Relaxed structures from a DFT study of a free-standing 1.75 nm thick (0001) film of MoP (P-6m2); 11 atomic layers, both faces Mo-terminated, with 5.5 O atoms/nm² adsorbed in an ordered layer on the top face

They can include metastable forms, forms that only their symmetry keeps from distorting, and reference structures, such as a clean host or a free molecule. Many lattices were held, and may come from another functional.

A film (12 Mo, 1 O and 10 P atoms), relaxed in PBEsol:
23
Lattice="4.8539 2.8024 0 -1.618 2.8024 0 0 0 30.9" pbc="T T F"
Mo 0.016 0.022 7.675
Mo 1.637 2.827 7.673
P 1.636 0.957 9.056
P 3.254 3.76 9.058
Mo 0.019 0.024 10.722
Mo 1.635 2.826 10.719
P 1.637 0.959 12.286
P 3.254 3.76 12.284
Mo 0.02 0.025 13.889
Mo 1.638 2.827 13.881
P 1.639 0.959 15.462
P 3.255 3.76 15.461
Mo 1.641 2.828 17.038
Mo 0.019 0.024 17.053
P 1.641 0.96 18.626
P 3.259 3.763 18.636
Mo 0.009 0.018 20.229
Mo 1.655 2.837 20.182
P 1.652 0.967 21.778
P 3.229 3.746 21.875
Mo 1.522 2.76 23.234
Mo 0.038 0.035 23.464
O 4.479 2.598 25.095

A film (12 Mo, 1 O and 10 P atoms), relaxed in PBEsol:
23
Lattice="4.8539 2.8024 0 -1.618 2.8024 0 0 0 30.9" pbc="T T F"
Mo -0.004 0.012 7.648
Mo 1.611 2.813 7.648
P 1.613 0.946 9.031
P 3.23 3.748 9.03
Mo -0.005 0.012 10.695
Mo 1.613 2.814 10.696
P 1.613 0.945 12.259
P 3.232 3.748 12.261
Mo -0.002 0.013 13.861
Mo 1.613 2.814 13.861
P 1.616 0.948 15.445
P 3.23 3.748 15.439
Mo -0.001 0.014 17.024
Mo 1.617 2.816 17.026
P 1.606 0.942 18.63
P 3.247 3.757 18.616
Mo 1.652 2.836 20.18
Mo 4.816 2.795 20.201
P 1.619 0.949 21.704
P 3.243 3.755 21.941
Mo 0.126 0.087 23.315
Mo 1.522 2.761 23.283
O 1.58 0.927 24.385

A film (12 Mo, 1 O and 10 P atoms), relaxed in r2SCAN:
23
Lattice="4.8539 2.8024 0 -1.618 2.8024 0 0 0 30.9" pbc="T T F"
Mo -0.004 0.012 7.58
Mo 1.614 2.814 7.58
P 1.614 0.946 8.97
P 3.232 3.749 8.971
Mo -0.003 0.012 10.658
Mo 1.614 2.814 10.658
P 1.614 0.946 12.231
P 3.233 3.749 12.233
Mo -0.002 0.013 13.847
Mo 1.614 2.814 13.848
P 1.616 0.947 15.444
P 3.232 3.748 15.439
Mo -0.002 0.013 17.035
Mo 1.616 2.816 17.037
P 3.246 3.757 18.642
P 1.606 0.942 18.65
Mo 1.647 2.833 20.214
Mo 4.819 2.796 20.233
P 1.618 0.948 21.755
P 3.242 3.754 21.996
Mo 1.527 2.764 23.34
Mo 0.115 0.081 23.371
O 1.581 0.927 24.449

A film (12 Mo, 1 O and 10 P atoms), relaxed in PBEsol:
23
Lattice="4.8539 2.8024 0 -1.618 2.8024 0 0 0 30.9" pbc="T T F"
Mo -0.004 0.01 7.666
Mo 1.613 2.812 7.668
P 3.232 3.747 9.049
P 1.613 0.944 9.05
Mo -0.005 0.01 10.713
Mo 1.613 2.812 10.715
P 1.612 0.943 12.278
P 3.231 3.746 12.277
Mo 1.614 2.812 13.883
Mo 4.846 2.81 13.876
P 1.607 0.941 15.457
P 3.231 3.746 15.458
Mo 1.611 2.811 17.046
Mo 4.847 2.811 17.033
P 1.624 0.95 18.635
P 3.218 3.739 18.622
Mo 0.015 0.021 20.167
Mo 1.596 2.802 20.232
P 3.278 3.773 21.696
P 1.553 0.909 21.945
Mo 4.565 2.648 23.248
Mo 1.892 2.973 23.344
O 3.128 1.819 24.502

A film (12 Mo, 1 O and 10 P atoms), relaxed in r2SCAN:
23
Lattice="4.8539 2.8024 0 -1.618 2.8024 0 0 0 30.9" pbc="T T F"
Mo -0.004 0.01 7.595
Mo 1.613 2.812 7.596
P 1.613 0.944 8.987
P 3.232 3.747 8.987
Mo -0.006 0.009 10.672
Mo 1.613 2.812 10.675
P 1.612 0.943 12.247
P 3.231 3.746 12.246
Mo 1.613 2.812 13.867
Mo 4.846 2.811 13.859
P 1.608 0.941 15.453
P 3.232 3.747 15.453
Mo 4.847 2.811 17.041
Mo 1.61 2.811 17.057
P 3.22 3.74 18.642
P 1.623 0.95 18.662
Mo 0.009 0.018 20.202
Mo 1.602 2.806 20.267
P 3.279 3.774 21.753
P 1.555 0.911 22.004
Mo 4.571 2.652 23.307
Mo 1.899 2.977 23.406
O 3.109 1.808 24.58
